Relaxed point defects in Cs2In2SiSe6 (I4/mcm)

Each is one defect in a periodic cell, named by the atoms that it adds and removes. Nearby atoms may have rearranged, and its site needn't be the most stable one. Unless it was free, the lattice is the bulk crystal's, which may come from another functional.

One interstitial Si atom (Cs12In12Se36Si7, charge +3, atomic moments summing to 0.6 μB), relaxed in r2SCAN+rVV10:
67
Lattice="4.34 -4.34 -9.8029 -4.34 4.34 -9.8029 17.36 8.68 0" pbc="T T T"
Se 2.919 1.394 -19.491
In 8.693 4.322 -18.133
Cs 17.392 8.604 -17.447
Se 9.94 3.002 -16.232
Se 7.372 5.569 -16.232
Se 11.88 7.511 -16.054
Se 5.611 1.258 -15.946
Se 1.219 2.942 -15.933
Si 8.729 4.359 -14.866
Si 13.183 8.811 -14.754
Si 4.308 -0.048 -14.608
Se 10.106 5.736 -13.585
Se 14.484 7.499 -13.359
Se 7.512 3.144 -13.293
Se 18.656 5.603 -13.29
Se 5.619 -1.326 -13.231
Se 3.028 1.261 -13.232
Se -1.354 2.951 -13.135
Cs 8.722 -0.032 -11.999
Cs 4.338 4.354 -11.991
Cs 13.149 4.446 -11.977
Cs 8.821 8.779 -11.98
Cs 0.112 -0.034 -11.712
In 8.912 4.542 -11.68
In 13.467 9.085 -11.664
In 4.241 -0.115 -11.409
In 17.367 4.317 -11.424
In -0.017 4.294 -11.331
Se 2.987 7.299 -10.063
Se 14.484 1.432 -9.946
Se 18.829 2.926 -9.78
Se 15.976 5.778 -9.778
Se 2.882 -1.48 -9.688
Se 5.669 1.316 -9.671
Se 1.415 2.894 -9.681
Se 10.353 3.448 -9.657
Se 7.819 5.988 -9.659
Se 11.41 7.039 -9.675
Se 14.374 9.996 -9.547
In 7.549 3.186 -8.903
Si 9.92 5.55 -8.758
In 17.507 4.455 -8.155
In 4.238 -0.12 -7.954
In -0.03 4.291 -8.028
In 12.887 8.511 -8.006
Cs 8.646 -0.229 -7.607
Cs 13.304 4.217 -7.647
Cs 4.128 4.283 -7.596
Cs 17.311 8.686 -7.633
Cs 8.592 8.933 -7.643
Se 10.13 5.76 -6.505
Se 7.341 2.976 -6.309
Se 18.809 5.759 -6.304
Se -1.323 2.998 -6.174
Se 14.274 7.303 -6.199
Se 11.681 9.902 -6.201
Se 2.968 1.195 -6.121
Si 8.727 4.358 -5.165
Si 4.261 -0.11 -4.753
Si 13.011 8.637 -4.82
Se 10.1 3.158 -3.801
Se 7.529 5.732 -3.8
Se 16.218 5.767 -3.547
Se 11.712 7.341 -3.464
Se 5.582 1.208 -3.433
Cs -0.002 0.086 -1.914
In 8.777 4.408 -1.894

One interstitial In atom (Cs12In13Se36Si6, charge +3), relaxed in r2SCAN+rVV10:
67
Lattice="4.34 -4.34 -9.8029 -4.34 4.34 -9.8029 17.36 8.68 0" pbc="T T T"
In 8.701 4.346 -18.174
Cs 0.021 0.008 -17.41
Se 9.986 3.053 -16.289
Se 7.398 5.633 -16.296
Se 5.592 1.249 -16.026
Se 1.365 3.091 -15.953
Se 11.817 7.461 -16.024
Si 8.692 4.347 -14.943
Si 4.31 -0.036 -14.658
Si 13.108 8.756 -14.676
Se 7.382 3.036 -13.536
Se 10 5.664 -13.545
Se 5.64 -1.305 -13.276
Se 3.039 1.289 -13.272
Se 14.388 7.44 -13.29
Se 11.786 10.037 -13.295
Se -1.276 3.049 -13.237
Se 18.654 5.643 -13.25
Cs 8.709 -0.008 -11.997
Cs 4.345 4.354 -11.993
Cs 13.059 4.376 -12.001
Cs 8.723 8.725 -11.998
In 8.691 4.356 -11.8
Cs 0.033 0.008 -11.741
In 4.277 -0.073 -11.486
In 13.156 8.812 -11.507
In 0.008 4.333 -11.363
In 17.368 4.355 -11.38
Se 14.46 1.433 -10.015
Se 2.953 7.275 -10.033
Se 10.026 3.036 -9.86
Se 7.381 5.681 -9.854
Se 11.585 7.232 -9.78
Se 3.034 -1.32 -9.651
Se 5.834 1.475 -9.744
Se 1.409 2.89 -9.717
Se 18.827 2.961 -9.739
Se -1.44 5.734 -9.722
Se 15.977 5.806 -9.731
Se 14.383 10.039 -9.654
In 7.552 3.202 -8.807
In 9.868 5.52 -8.82
In -0.066 4.265 -8.077
In 17.458 4.434 -8.095
In 4.413 0.055 -7.957
In 12.99 8.644 -7.983
Cs 8.757 -0.23 -7.718
Cs 13.279 4.279 -7.701
Cs 4.122 4.406 -7.704
Cs 8.628 8.931 -7.719
Cs 0.017 0.015 -7.602
Se 7.304 2.95 -6.299
Se 10.12 5.775 -6.311
Se 3.108 1.347 -6.15
Se -1.338 2.995 -6.185
Se 18.744 5.716 -6.22
Se 14.289 7.352 -6.17
Se 11.69 9.943 -6.177
Si 8.716 4.364 -5.137
Si 4.375 0.018 -4.768
Si 13.013 8.675 -4.79
Se 10.013 3.072 -3.778
Se 7.424 5.659 -3.776
Se 5.663 1.308 -3.395
Se 11.721 7.383 -3.42
Cs 0.011 0.027 -1.955
In 8.714 4.359 -1.897

One interstitial In atom (Cs12In13Se36Si6, charge +1), relaxed in r2SCAN+rVV10:
67
Lattice="4.34 -4.34 -9.8029 -4.34 4.34 -9.8029 17.36 8.68 0" pbc="T T T"
Se 2.918 1.39 -19.42
In 8.668 4.271 -17.954
Cs 0.071 -0.04 -17.414
Se 9.963 2.861 -16.161
Se 5.862 1.143 -16.109
Se 11.698 7.411 -16.099
Se 7.464 5.519 -16.009
Si 4.541 -0.103 -14.698
Si 8.759 4.158 -14.704
Si 13.018 8.683 -14.719
Se 3.187 1.201 -13.394
Se 10.071 5.472 -13.368
Se 7.507 2.843 -13.285
Se -1.39 3.202 -13.33
Se 18.631 5.645 -13.334
Se 14.289 7.372 -13.341
Se 11.747 9.992 -13.339
Se 5.841 -1.303 -13.229
Cs 4.357 4.314 -12.176
Cs -0.011 0.044 -11.975
Cs 8.68 8.609 -12.008
Cs 13.067 4.297 -11.837
In 8.769 4.26 -11.471
In 17.351 4.328 -11.473
In 13.015 8.677 -11.472
In 4.424 0.007 -11.439
In -0.106 4.414 -11.42
Cs 8.657 0.026 -11.211
Se 7.274 5.779 -9.969
Se 1.402 2.896 -9.943
Se 2.985 -1.375 -9.774
Se 14.368 1.365 -9.838
Se 5.797 1.47 -9.774
Se 18.772 2.918 -9.812
Se 15.935 5.754 -9.819
Se 2.853 7.219 -9.798
Se 11.585 7.251 -9.82
Se 14.443 10.099 -9.812
Se 10.107 2.958 -9.658
Cs 4.331 4.368 -8.364
In 17.357 4.344 -8.157
In 8.578 4.44 -8.17
In 13.01 8.672 -8.161
In 4.37 0.065 -8.117
In 0.1 4.227 -8.127
Cs 17.386 8.614 -7.811
Cs 8.637 8.742 -7.826
Cs 12.946 4.363 -7.646
Cs 8.703 -0.038 -7.381
Se 7.173 3.123 -6.358
Se 3.07 1.481 -6.31
Se 18.678 5.618 -6.294
Se 14.322 7.401 -6.292
Se 11.7 9.94 -6.29
Se 5.569 -1.186 -6.171
Se -1.108 2.923 -6.226
Se 9.767 5.723 -6.247
Si 4.27 0.158 -4.861
In 4.396 4.099 -4.887
Si 8.47 4.389 -4.928
Si 13.013 8.672 -4.912
Se 9.814 3.092 -3.616
Se 7.137 5.579 -3.482
Se 11.735 7.356 -3.534
Se 5.531 1.478 -3.449
Cs 17.29 8.701 -1.989
In 8.572 4.313 -1.676

One interstitial In atom (Cs12In13Se36Si6, charge +2, atomic moments summing to 0.7 μB), relaxed in r2SCAN+rVV10:
67
Lattice="4.34 -4.34 -9.8029 -4.34 4.34 -9.8029 17.36 8.68 0" pbc="T T T"
In 8.717 4.367 -18.111
Cs 0.033 0.035 -17.493
Se 10.012 3.08 -16.231
Se 7.427 5.663 -16.233
Se 5.579 1.227 -16.045
Se 1.321 3.065 -15.976
Se 11.83 7.478 -16.024
Si 8.682 4.336 -14.878
Si 4.295 -0.053 -14.676
Si 13.144 8.79 -14.694
Se 7.339 2.991 -13.549
Se 9.954 5.609 -13.418
Se 5.624 -1.314 -13.289
Se 3.035 1.28 -13.291
Se 18.712 5.685 -13.261
Se 14.442 7.491 -13.327
Se 11.847 10.088 -13.326
Se -1.3 3.033 -13.247
Cs 13.079 4.396 -11.992
Cs 8.745 8.738 -11.998
Cs 8.678 -0.048 -11.943
Cs 4.302 4.332 -11.939
Cs 0.045 0.013 -11.763
In 8.6 4.253 -11.721
In 4.271 -0.075 -11.486
In 13.229 8.873 -11.496
In -0.01 4.319 -11.382
In 17.4 4.375 -11.423
Se 14.462 1.434 -9.979
Se 9.888 2.823 -9.863
Se 7.177 5.539 -9.858
Se 2.94 7.271 -9.933
Se 18.822 2.955 -9.771
Se 15.982 5.797 -9.768
Se 11.735 7.388 -9.838
Se 2.985 -1.358 -9.692
Se 5.778 1.438 -9.724
Se 1.425 2.903 -9.739
Se -1.424 5.755 -9.739
Se 14.562 10.21 -9.722
In 9.88 5.527 -8.911
In 7.529 3.176 -8.721
In -0.072 4.257 -8.102
In 17.45 4.422 -8.121
In 13.133 8.786 -8.078
In 4.359 0.019 -7.987
Cs 8.762 -0.217 -7.656
Cs 0.039 0.023 -7.682
Cs 4.136 4.416 -7.658
Cs 13.243 4.356 -7.662
Cs 8.706 8.89 -7.666
Se 10.027 5.678 -6.289
Se 18.763 5.73 -6.286
Se 3.069 1.321 -6.168
Se 7.237 2.885 -6.215
Se -1.349 2.985 -6.216
Se 14.371 7.443 -6.232
Se 11.793 10.029 -6.235
Si 8.668 4.318 -5.073
Si 4.343 -0.002 -4.79
Si 13.085 8.74 -4.848
Se 9.963 3.027 -3.694
Se 7.374 5.614 -3.696
Se 11.776 7.436 -3.498
Se 5.638 1.287 -3.42
Cs 0.018 0.035 -1.959
In 8.687 4.34 -1.824

Se in place of one Cs atom (Cs11In12Se37Si6, charge +1), relaxed in r2SCAN+rVV10:
66
Lattice="4.34 -4.34 -9.8029 -4.34 4.34 -9.8029 17.36 8.68 0" pbc="T T T"
In 8.685 4.34 -17.97
Se 14.841 9.7 -16.155
Se 2.525 -1.018 -16.149
Se 0 0.004 -16.093
Se 5.418 1.256 -16.117
Se 1.021 2.519 -16.123
Se 9.958 3.031 -16.102
Se 7.41 5.648 -16.103
Se 16.341 6.163 -16.128
Se 11.95 7.423 -16.121
Si 4.049 0.1 -14.713
Si 8.684 4.339 -14.722
Si 13.318 8.581 -14.716
Se 5.272 -1.396 -13.508
Se 12.095 10.079 -13.515
Se 2.952 1.434 -13.251
Se -1.503 2.948 -13.256
Se 7.37 3.054 -13.346
Se 9.996 5.625 -13.346
Se 18.866 5.734 -13.261
Se 14.417 7.249 -13.256
Cs 8.648 -0.123 -12.165
Cs 8.723 8.808 -12.176
Cs 0.005 0.002 -11.889
Cs 4.389 4.347 -11.746
Cs 12.979 4.334 -11.749
In 4.184 -0.094 -11.509
In -0.046 4.251 -11.496
In 8.683 4.34 -11.482
In 17.408 4.431 -11.502
In 13.185 8.779 -11.515
Se 2.697 -1.497 -9.887
Se 14.668 10.182 -9.891
Se 5.697 1.157 -9.802
Se 14.472 1.412 -9.819
Se 10.077 2.903 -9.817
Se 7.287 5.777 -9.819
Se 2.898 7.269 -9.819
Se 11.671 7.529 -9.809
Se 1.244 2.907 -9.688
Se 16.12 5.774 -9.691
In 4.244 -0.314 -8.22
In 17.633 4.24 -8.226
In 8.682 4.34 -8.156
In -0.269 4.44 -8.22
In 13.12 8.998 -8.226
Cs 8.646 0.02 -7.755
Cs 8.724 8.657 -7.764
Cs 4.243 4.285 -7.69
Cs 13.122 4.396 -7.694
Cs 0.002 0.002 -7.64
Se 3.124 1.074 -6.324
Se 7.359 3.067 -6.293
Se 10.006 5.613 -6.295
Se 14.239 7.609 -6.329
Si 4.214 -0.314 -4.892
Si 8.684 4.34 -4.917
Si 13.149 8.997 -4.897
Se 5.686 0.922 -3.668
Se 11.678 7.759 -3.674
Se 9.95 3.025 -3.537
Se 7.418 5.651 -3.535
In 8.687 4.339 -1.664
Cs 0 0.004 -1.623
Se 2.947 1.566 -0.192
Se 14.417 7.116 -0.199

Se in place of one Cs atom (Cs11In12Se37Si6, charge -1), relaxed in r2SCAN+rVV10:
66
Lattice="4.34 -4.34 -9.8029 -4.34 4.34 -9.8029 17.36 8.68 0" pbc="T T T"
Se 15.38 7.742 -18.355
In 8.703 4.34 -18.046
Se 10.022 3.036 -16.209
Se 5.639 1.276 -16.053
Se 7.461 5.633 -16.145
Se 11.797 7.565 -16.064
Se 1.196 2.933 -16.049
Se 16.249 5.692 -15.94
Si 8.743 4.3 -14.795
Si 4.269 0.02 -14.701
Si 13.033 8.798 -14.578
Se 7.407 3.042 -13.417
Se 10.092 5.528 -13.413
Se 5.493 -1.332 -13.312
Se 3.062 1.382 -13.306
Se 14.261 7.38 -13.257
Se -1.28 3.186 -13.197
Se 18.794 5.533 -13.223
Se 11.704 9.988 -13.16
Cs 8.568 8.456 -12.157
Cs 0 0.01 -12.001
Cs 8.623 -0.012 -11.95
Cs 4.388 4.307 -11.808
Cs 13.075 4.34 -11.834
In 17.41 4.239 -11.452
In 8.727 4.295 -11.547
In 4.28 0.031 -11.436
In 0.104 4.47 -11.425
In 13.017 8.667 -11.354
Se 10.122 11.002 -10.429
Se 14.459 1.381 -9.928
Se 10.114 2.894 -9.852
Se 7.31 5.76 -9.92
Se 2.886 7.279 -9.865
Se 7.37 -2.757 -9.807
Se 2.805 -1.313 -9.787
Se 5.766 1.385 -9.768
Se 1.398 2.976 -9.741
Se 16.164 5.704 -9.748
Se 11.637 7.247 -9.665
Se 14.54 10.019 -9.747
In 8.696 4.36 -8.233
In 4.324 -0.066 -8.105
In -0.089 4.396 -8.115
In 13.089 8.73 -8.032
In 17.599 4.662 -7.891
Cs 4.281 4.347 -7.796
Cs 13.096 4.355 -7.774
Cs 8.652 -0.006 -7.661
Cs 8.798 8.867 -7.714
Cs 0.01 0.147 -7.614
Se 7.318 3.097 -6.411
Se -1.482 3.211 -6.281
Se 9.961 5.641 -6.346
Se 3.125 1.333 -6.236
Se 14.373 7.325 -6.217
Se 18.699 5.909 -5.932
Si 8.611 4.357 -5.007
Si 4.388 0.004 -4.868
Si 13.121 8.637 -4.821
Se 5.768 1.303 -3.552
Se 9.82 2.979 -3.641
Se 7.355 5.665 -3.607
Se 11.729 7.354 -3.511
In 8.624 4.335 -1.754
Cs 0.078 0.022 -1.624

Se in place of one Cs atom (Cs11In12Se37Si6, charge -3), loosely relaxed in r2SCAN+rVV10:
66
Lattice="4.34 -4.34 -9.8029 -4.34 4.34 -9.8029 17.36 8.68 0" pbc="T T T"
In 8.643 4.299 -17.949
Se 16.623 9.298 -17.899
Se 12.2 7.457 -16.187
Se 5.912 1.312 -16.139
Se 9.864 2.928 -16.099
Se 7.413 5.637 -16.071
Se 1.428 3.035 -15.939
Se 15.923 5.567 -15.859
Si 4.529 0.091 -14.75
Si 8.672 4.3 -14.703
Si 12.95 8.852 -14.573
Cs 0.065 0.025 -14.463
Se 3.328 1.533 -13.455
Se 10.027 5.583 -13.367
Se 5.662 -1.276 -13.339
Se 7.345 3.083 -13.285
Se -1.258 3.079 -13.153
Se 18.552 5.515 -13.163
Se 11.44 9.862 -13.151
Se 14.274 7.594 -13.14
Cs 4.292 4.462 -11.853
Cs 8.604 0.06 -11.811
Cs 13.166 4.505 -11.753
Cs 8.627 8.541 -11.688
In 4.233 0.058 -11.507
In 8.735 4.336 -11.464
In 0.085 4.465 -11.478
In 17.383 4.114 -11.277
In 12.886 8.769 -11.293
Se 2.318 -1.11 -10.37
Se 2.883 7.3 -9.853
Se 7.401 -2.777 -9.802
Se 14.432 1.411 -9.75
Se 10.196 2.927 -9.831
Se 1.556 3.079 -9.839
Se 7.274 5.666 -9.762
Se 10.045 11.181 -9.828
Se 14.244 10.211 -9.65
Se 11.592 7.181 -9.625
Se 5.638 0.838 -9.523
Se 16.297 5.598 -9.51
In 3.95 -1.075 -8.206
In 0.12 4.467 -8.18
Cs 17.183 8.809 -8.151
In 8.836 4.355 -8.14
In 18.333 4.575 -8.019
In 12.905 8.784 -7.988
Cs 8.659 -0.033 -7.656
Cs 4.373 3.805 -7.616
Cs 13.38 4.326 -7.586
Cs 8.636 8.67 -7.642
Se 2.873 0.765 -6.474
Se 7.549 3.07 -6.271
Se -1.171 3.203 -6.326
Se 10.134 5.647 -6.289
Se 14.276 7.441 -6.206
Se 18.316 6.194 -5.821
Si 4.303 -0.091 -4.941
Si 8.787 4.413 -4.903
Si 12.939 8.594 -4.752
Se 5.502 1.457 -3.673
Se 7.461 5.726 -3.563
Se 10.004 3.109 -3.478
Se 11.668 7.235 -3.395
Cs 17.28 8.719 -1.771
In 8.661 4.422 -1.653

Se in place of one Cs atom (Cs11In12Se37Si6, charge -2, atomic moments summing to 0.6 μB), relaxed in r2SCAN+rVV10:
66
Lattice="4.34 -4.34 -9.8029 -4.34 4.34 -9.8029 17.36 8.68 0" pbc="T T T"
In 8.651 4.27 -17.917
Se 5.837 1.336 -16.161
Se 9.888 2.923 -16.056
Se 12.004 7.42 -16.065
Se 1.45 3.078 -15.984
Se 7.39 5.589 -16.047
Se 15.924 5.513 -15.843
Si 4.488 0.077 -14.791
Cs 0.047 -0.012 -14.735
Si 8.664 4.277 -14.671
Si 12.97 8.719 -14.49
Se 3.236 1.461 -13.482
Se 5.681 -1.271 -13.387
Se 7.349 3.035 -13.263
Se 10 5.571 -13.325
Se -1.174 3.043 -13.198
Se 18.55 5.554 -13.143
Se 14.322 7.484 -13.087
Se 11.558 9.866 -13.088
Cs 4.318 4.391 -11.861
Cs 8.656 0.027 -11.83
Cs 13.114 4.417 -11.723
In 4.271 0.027 -11.58
Cs 8.679 8.557 -11.648
In 0.122 4.442 -11.475
In 8.711 4.31 -11.436
In 17.365 4.174 -11.264
In 12.993 8.719 -11.235
Se 2.281 -1.038 -10.412
Se 10.168 2.911 -9.79
Se 1.546 3.036 -9.826
Se 2.915 7.241 -9.824
Se 14.437 1.385 -9.72
Se 7.27 5.675 -9.747
Se 10.077 11.324 -9.715
Se 5.645 1.014 -9.642
Se 11.608 7.184 -9.601
Se 14.286 10.205 -9.578
Se 16.128 5.614 -9.538
Se 3.357 -3.136 -8.615
In 4.083 -0.655 -8.189
In 0.093 4.451 -8.209
In 8.804 4.352 -8.111
In 18.008 4.528 -8.005
Cs 17.232 8.735 -8.027
In 12.94 8.733 -7.95
Cs 8.669 -0.008 -7.736
Cs 4.382 4.003 -7.678
Cs 13.252 4.305 -7.568
Cs 8.623 8.67 -7.615
Se 2.937 0.948 -6.389
Se -1.171 3.141 -6.362
Se 7.517 3.053 -6.252
Se 10.094 5.65 -6.256
Se 14.303 7.404 -6.152
Se 18.52 5.904 -5.849
Si 4.368 -0.05 -4.919
Si 8.774 4.378 -4.876
Si 12.964 8.578 -4.716
Se 5.587 1.437 -3.627
Se 10.03 3.082 -3.473
Se 7.462 5.678 -3.515
Se 11.711 7.219 -3.347
Cs 17.382 8.654 -1.963
In 8.692 4.364 -1.627
Se 3.037 1.533 -0.045

Cs in place of one Se atom (Cs13In12Se35Si6, charge +1), relaxed in r2SCAN+rVV10:
66
Lattice="4.34 -4.34 -9.8029 -4.34 4.34 -9.8029 17.36 8.68 0" pbc="T T T"
Se 2.793 1.289 -19.437
In 8.696 4.356 -18.217
Cs 17.341 8.634 -17.384
Se 9.912 3.037 -16.294
Se 7.375 5.571 -16.294
Se 5.562 1.223 -15.977
Se 11.769 7.432 -16.034
Se 1.33 3.097 -15.904
Si 8.661 4.321 -14.852
Si 13.065 8.727 -14.66
Si 4.295 -0.04 -14.535
Se 7.403 3.061 -13.398
Se 9.944 5.604 -13.448
Se 18.617 5.594 -13.259
Se 14.359 7.435 -13.292
Se 11.776 10.021 -13.291
Se 3.038 1.284 -13.152
Se -1.421 2.915 -13.245
Se 5.617 -1.296 -13.149
Cs 8.703 0.102 -11.977
Cs 4.446 4.364 -11.975
Cs 12.98 4.378 -11.974
Cs 8.721 8.641 -11.975
Cs 17.358 8.591 -11.743
In 8.701 4.359 -11.488
In 17.321 4.3 -11.398
In 13.056 8.715 -11.423
In 4.317 -0.015 -11.287
In -0.241 4.095 -11.248
Se 2.963 7.302 -10.158
Se 14.425 1.403 -10.117
Se 10.085 2.977 -9.752
Se 7.319 5.746 -9.753
Se 11.608 7.272 -9.823
Se 18.791 2.932 -9.744
Se 15.95 5.772 -9.746
Se 14.448 10.109 -9.714
Se 2.889 -1.446 -9.641
Se 5.746 1.41 -9.603
Se 1.292 2.789 -9.632
In 17.403 4.386 -8.095
In 12.988 8.655 -8.093
Cs 8.821 -0.254 -8.034
In 4.277 -0.055 -7.985
In -0.136 4.203 -7.961
Cs 4.087 4.483 -8.031
In 8.911 4.572 -8.014
Cs 13.153 4.295 -7.849
Cs 8.634 8.815 -7.848
Cs 17.308 8.662 -7.578
Se 10.49 6.151 -6.43
Se 18.701 5.682 -6.241
Se 14.283 7.365 -6.226
Se 11.703 9.948 -6.223
Se 3.094 1.334 -6.094
Cs 6.665 2.323 -6.039
Se -1.371 2.972 -6.043
Si 9.072 4.731 -5.392
Si 12.985 8.646 -4.848
Si 4.262 -0.079 -4.699
Se 9.977 3.096 -4.012
Se 7.436 5.634 -4.01
Se 11.693 7.354 -3.45
Se 5.488 1.144 -3.176
In 8.717 4.374 -2.071
Cs 17.274 8.678 -1.939

Cs in place of one Se atom (Cs13In12Se35Si6, charge +3), relaxed in r2SCAN+rVV10:
66
Lattice="4.34 -4.34 -9.8029 -4.34 4.34 -9.8029 17.36 8.68 0" pbc="T T T"
Se 14.357 7.164 -19.463
In 8.604 4.267 -18.14
Cs -0.014 0.038 -17.34
Se 9.785 2.884 -16.256
Se 7.22 5.447 -16.256
Se 5.534 1.187 -16.097
Se 11.719 7.382 -15.899
Si 8.522 4.184 -14.852
Si 4.276 -0.068 -14.642
Si 13.045 8.707 -14.6
Se 7.227 2.886 -13.457
Se 9.806 5.471 -13.467
Se -1.278 3.049 -13.398
Se 5.59 -1.333 -13.263
Se 3.009 1.248 -13.265
Se 18.36 5.337 -13.211
Se 14.352 7.418 -13.234
Se 11.755 10.019 -13.238
Cs 8.64 0.013 -12.017
Cs 4.358 4.297 -12.012
Cs 12.929 4.499 -11.802
Cs 8.846 8.593 -11.794
Cs 17.376 8.604 -11.772
In 8.506 4.165 -11.609
In 4.333 -0.006 -11.398
In -0.092 4.23 -11.412
In 13.049 8.716 -11.419
In 17.225 4.207 -11.222
Se 2.947 7.282 -10.189
Se 14.425 1.409 -9.892
Se 10.114 2.979 -9.865
Se 7.318 5.773 -9.865
Se 5.816 1.471 -9.801
Se 1.288 2.793 -9.762
Se -1.534 5.61 -9.765
Se 11.512 7.176 -9.753
Se 2.955 -1.391 -9.67
Se 15.842 5.681 -9.661
Se 14.35 10.013 -9.631
In 9.607 5.268 -8.83
Cs 8.73 -0.3 -8.123
In 4.41 0.062 -8.096
In -0.162 4.165 -8.077
Cs 4.052 4.385 -8.117
In 17.325 4.308 -7.99
In 12.92 8.586 -8.034
Cs 13.156 4.088 -7.664
Cs 8.424 8.82 -7.665
Cs 0.041 -0.019 -7.537
Se 10.494 6.159 -6.571
Se 5.822 -1.105 -6.222
Se 3.24 1.472 -6.221
Se 18.656 5.634 -6.209
Se 14.206 7.248 -6.206
Se 11.583 9.868 -6.203
Se -1.4 2.934 -6.14
Cs 7.269 2.914 -6.141
Si 12.816 8.477 -4.916
Si 4.413 0.065 -4.849
Si 9.89 5.549 -4.491
Se 10.306 3.427 -3.829
Se 7.765 5.958 -3.83
Se 11.473 7.133 -3.475
Se 5.647 1.301 -3.356
Cs 17.292 8.694 -1.971
In 8.765 4.423 -1.875

Cs in place of one Se atom (Cs13In12Se35Si6, charge -1), loosely relaxed in r2SCAN+rVV10:
66
Lattice="4.34 -4.34 -9.8029 -4.34 4.34 -9.8029 17.36 8.68 0" pbc="T T T"
Se 14.438 7.229 -19.547
Se 2.759 1.242 -19.318
In 8.721 4.368 -18.382
Cs 17.352 8.657 -17.291
Se 9.946 3.069 -16.442
Se 7.43 5.602 -16.443
Se 11.81 7.466 -16.094
Se 5.546 1.192 -15.859
Se 1.316 3.122 -15.875
Si 8.711 4.36 -14.994
Si 13.076 8.736 -14.675
Si 4.298 -0.052 -14.353
Se 10.006 5.658 -13.622
Se 7.465 3.117 -13.529
Se 18.584 5.556 -13.251
Se 14.38 7.453 -13.298
Se 11.792 10.041 -13.3
Se -1.5 2.843 -13.217
Se 5.632 -1.284 -12.995
Se 3.062 1.283 -12.998
Cs 12.955 4.353 -12.104
Cs 8.692 8.608 -12.116
Cs 4.525 4.348 -11.952
Cs 8.681 0.19 -11.911
Cs 17.438 8.538 -11.66
In 8.779 4.44 -11.624
In 17.281 4.255 -11.388
In 13.089 8.752 -11.437
In -0.382 3.962 -11.142
In 4.416 0.071 -10.961
Se 14.427 1.395 -10.307
Se 2.968 7.313 -10.283
Se 10.194 3.036 -9.965
Se 7.366 5.856 -9.974
Se 11.636 7.296 -9.872
Se 15.915 5.754 -9.746
Se 14.467 10.128 -9.697
Se 1.23 2.75 -9.519
Se 2.738 -1.605 -9.435
Se 6.38 2.04 -9.019
In 8.254 3.921 -8.296
In 4.397 0.059 -8.107
In 17.484 4.458 -8.126
In 12.987 8.65 -8.107
Cs 4.022 4.519 -7.986
Cs 8.852 -0.299 -7.928
Cs 13.071 4.327 -7.926
Cs 8.67 8.726 -7.92
In -0.16 4.18 -7.828
Cs 17.329 8.667 -7.497
Se 10.54 6.188 -6.37
Se 18.725 5.707 -6.219
Se 14.267 7.349 -6.237
Se 11.693 9.931 -6.233
Se 3.1 1.308 -6.075
Se -1.373 2.96 -5.893
Si 9.063 4.73 -5.713
Cs 6.58 2.379 -5.607
Si 12.961 8.618 -4.85
Si 4.21 -0.125 -4.666
Se 9.923 3.054 -4.212
Se 7.41 5.608 -4.199
Se 11.669 7.328 -3.454
Se 5.365 1.021 -3.003
In 8.705 4.359 -2.277
Cs 17.22 8.755 -1.85

Cs in place of one Se atom (Cs13In12Se35Si6, charge -3), loosely relaxed in r2SCAN+rVV10:
66
Lattice="4.34 -4.34 -9.8029 -4.34 4.34 -9.8029 17.36 8.68 0" pbc="T T T"
Se 2.777 1.323 -19.275
In 8.404 4.176 -18.033
Cs 0.244 0.018 -16.985
Se 12.214 7.746 -16.384
Se 9.661 2.742 -16.264
Se 7.137 5.384 -16.126
Se 5.466 1.186 -15.857
Si 8.783 4.372 -14.856
Si 13.223 8.876 -14.716
Si 4.138 -0.126 -14.422
Se 10.344 5.837 -14.346
Se 2.321 0.887 -13.655
Cs 4.23 4.014 -13.6
Se 18.543 5.649 -13.283
Se 14.305 7.462 -13.264
Se -1.384 3.134 -13.146
Se 7.755 3.409 -13.115
Se 5.43 -0.82 -12.729
Cs 13.046 4.34 -11.755
Cs 8.746 8.531 -11.837
Cs 17.162 8.615 -11.598
In 17.38 4.283 -11.396
In 9.488 4.926 -11.377
In 13.001 8.787 -11.415
In -0.153 4.395 -11.249
In 3.577 0.753 -11.082
Cs 7.15 1.555 -10.565
Se 2.705 7.137 -9.953
Se 14.337 1.248 -9.764
Se 11.606 7.285 -9.782
Se 1.268 2.85 -9.714
Se 15.991 5.727 -9.744
Se 14.38 10.182 -9.689
Se 7.205 5.593 -9.618
Se 2.682 -1.543 -9.518
Se 10.3 2.671 -9.466
Cs 4.258 4.136 -8.339
In 4.538 0.159 -8.198
In 8.782 4.243 -8.152
In 18.008 4.865 -8.243
In 12.957 8.691 -8.085
In -0.087 4.137 -7.916
Cs 8.641 -0.268 -7.773
Cs 17.396 8.609 -7.694
Cs 13.149 4.023 -7.37
Cs 8.371 8.63 -7.403
Se 7.391 2.967 -6.215
Se 10.037 5.579 -6.247
Se 14.252 7.367 -6.234
Se 11.613 9.887 -6.184
Se 2.977 1.401 -6.108
Se -1.082 2.633 -6.054
Se 18.994 5.931 -6.055
Se 5.639 -1.087 -5.996
Si 8.716 4.301 -4.899
Si 12.961 8.629 -4.829
Si 4.249 0.139 -4.741
Cs 4.206 4.388 -4.416
Se 9.982 3.005 -3.487
Se 7.451 5.651 -3.535
Se 16.148 5.74 -3.539
Se 11.733 7.282 -3.423
Se 5.493 1.4 -3.222
Cs -0.047 0.292 -1.923
In 8.577 4.226 -1.667
Se 14.623 7.314 -0.009
